Relaxed crystal structures

Cu4SnS4 (I-42m), relaxed in r2SCAN+rVV10:
{"group": "I-42m", "cell": {"a": 5.412, "c": 11.157}, "sites": [["Sn", "2a", 0, 0, 0], ["Cu", "4c", 0, 0.5, 0], ["Cu", "4e", 0, 0, 0.2408], ["S", "8i", 0.265, 0.265, 0.1318]]}

In4SnS4 (Pa-3), relaxed in r2SCAN+rVV10:
{"group": "Pa-3", "cell": {"a": 12.419}, "sites": [["Sn", "8c", 0.0997, 0.0997, 0.0997], ["In", "8c", 0.2288, 0.2288, 0.2288], ["In", "24d", 0.9324, 0.2304, 0.0268], ["S", "8c", 0.4248, 0.4248, 0.4248], ["S", "24d", 0.7411, 0.1759, 0.0731]]}

Ga4SiS4 (Pa-3), relaxed in r2SCAN+rVV10:
{"group": "Pa-3", "cell": {"a": 11.393}, "sites": [["Si", "8c", 0.0999, 0.0999, 0.0999], ["Ga", "8c", 0.2216, 0.2216, 0.2216], ["Ga", "24d", 0.9361, 0.2229, 0.0385], ["S", "8c", 0.4197, 0.4197, 0.4197], ["S", "24d", 0.7461, 0.1638, 0.0812]]}

Ga4SnS4 (Pa-3), relaxed in r2SCAN+rVV10:
{"group": "Pa-3", "cell": {"a": 11.668}, "sites": [["Sn", "8c", 0.0987, 0.0987, 0.0987], ["Ga", "8c", 0.2277, 0.2277, 0.2277], ["Ga", "24d", 0.9263, 0.2282, 0.0304], ["S", "8c", 0.4194, 0.4194, 0.4194], ["S", "24d", 0.7426, 0.1682, 0.0802]]}

Cu4HfS4 (I-42m), relaxed in r2SCAN+rVV10:
{"group": "I-42m", "cell": {"a": 5.5, "c": 10.672}, "sites": [["Hf", "2a", 0, 0, 0], ["Cu", "4c", 0, 0.5, 0], ["Cu", "4e", 0, 0, 0.2597], ["S", "8i", 0.2507, 0.2507, 0.128]]}

GeAs4S4 (I41/a), relaxed in r2SCAN+rVV10:
{"group": "I4_1/a", "origin": 1, "cell": {"a": 12.627, "c": 5.461}, "sites": [["Ge", "4a", 0, 0, 0], ["As", "16f", 0.7706, 0.1364, 0.0252], ["S", "16f", 0.9046, 0.1057, 0.7549]]}

Cu4SiS4 (Pa-3), relaxed in r2SCAN:
{"group": "Pa-3", "cell": {"a": 10.733}, "sites": [["Si", "8c", 0.1297, 0.1297, 0.1297], ["S", "8c", 0.2454, 0.2454, 0.2454], ["S", "24d", 1.0137, 0.2475, 0.0157], ["Cu", "8c", 0.3976, 0.3976, 0.3976], ["Cu", "24d", 0.8404, 0.1409, 0.097]]}

Cu4SiS4 (P21/c), relaxed in r2SCAN:
{"group": "P2_1/c", "cell": {"a": 9.705, "b": 13.119, "c": 9.689, "beta": 100.66}, "sites": [["Si", "4e", 0.1788, 0.0883, 0.438], ["Si", "4e", 0.6946, 0.0955, 0.9387], ["S", "4e", 0.0131, 0.0864, 0.2602], ["S", "4e", 0.5135, 0.0855, 0.7713], ["S", "4e", 0.3591, 0.1671, 0.3809], ["S", "4e", 0.8665, 0.1785, 0.8845], ["S", "4e", 0.122, 0.1748, 0.61], ["S", "4e", 0.6381, 0.1714, 0.1176], ["S", "4e", 0.2501, 0.44, 0.5038], ["S", "4e", 0.7523, 0.4378, 0.9964], ["Cu", "4e", 0.0591, 0.1487, 0.0546], ["Cu", "4e", 0.5229, 0.1791, 0.5796], ["Cu", "4e", 0.8132, 0.1547, 0.3099], ["Cu", "4e", 0.3254, 0.1841, 0.7656], ["Cu", "4e", 0.9064, 0.3646, 0.1734], ["Cu", "4e", 0.4232, 0.363, 0.6595], ["Cu", "4e", 0.1316, 0.4489, 0.2837], ["Cu", "4e", 0.5287, 0.4562, 0.8856]]}

Cu4GeS4 (P21/c), relaxed in r2SCAN+rVV10:
{"group": "P2_1/c", "cell": {"a": 9.782, "b": 13.178, "c": 9.721, "beta": 100.52}, "sites": [["Ge", "4e", 0.1755, 0.0863, 0.4381], ["Ge", "4e", 0.69, 0.0923, 0.9386], ["S", "4e", 0.0036, 0.0853, 0.2512], ["S", "4e", 0.504, 0.0836, 0.7627], ["S", "4e", 0.3632, 0.1709, 0.3828], ["S", "4e", 0.8719, 0.1771, 0.8845], ["S", "4e", 0.119, 0.1784, 0.6177], ["S", "4e", 0.6351, 0.1729, 0.1257], ["S", "4e", 0.2561, 0.4286, 0.5017], ["S", "4e", 0.7508, 0.429, 0.9947], ["Cu", "4e", 0.0619, 0.1481, 0.0535], ["Cu", "4e", 0.5289, 0.1776, 0.5784], ["Cu", "4e", 0.8158, 0.1601, 0.3095], ["Cu", "4e", 0.3181, 0.177, 0.7792], ["Cu", "4e", 0.9008, 0.354, 0.1682], ["Cu", "4e", 0.4211, 0.3554, 0.6667], ["Cu", "4e", 0.1151, 0.4408, 0.294], ["Cu", "4e", 0.5301, 0.4531, 0.8864]]}

Al4SnS4 (Pa-3), relaxed in r2SCAN:
{"group": "Pa-3", "cell": {"a": 11.787}, "sites": [["Sn", "8c", 0.0974, 0.0974, 0.0974], ["Al", "8c", 0.2266, 0.2266, 0.2266], ["Al", "24d", 0.9223, 0.2269, 0.0319], ["S", "8c", 0.4146, 0.4146, 0.4146], ["S", "24d", 0.747, 0.1623, 0.088]]}
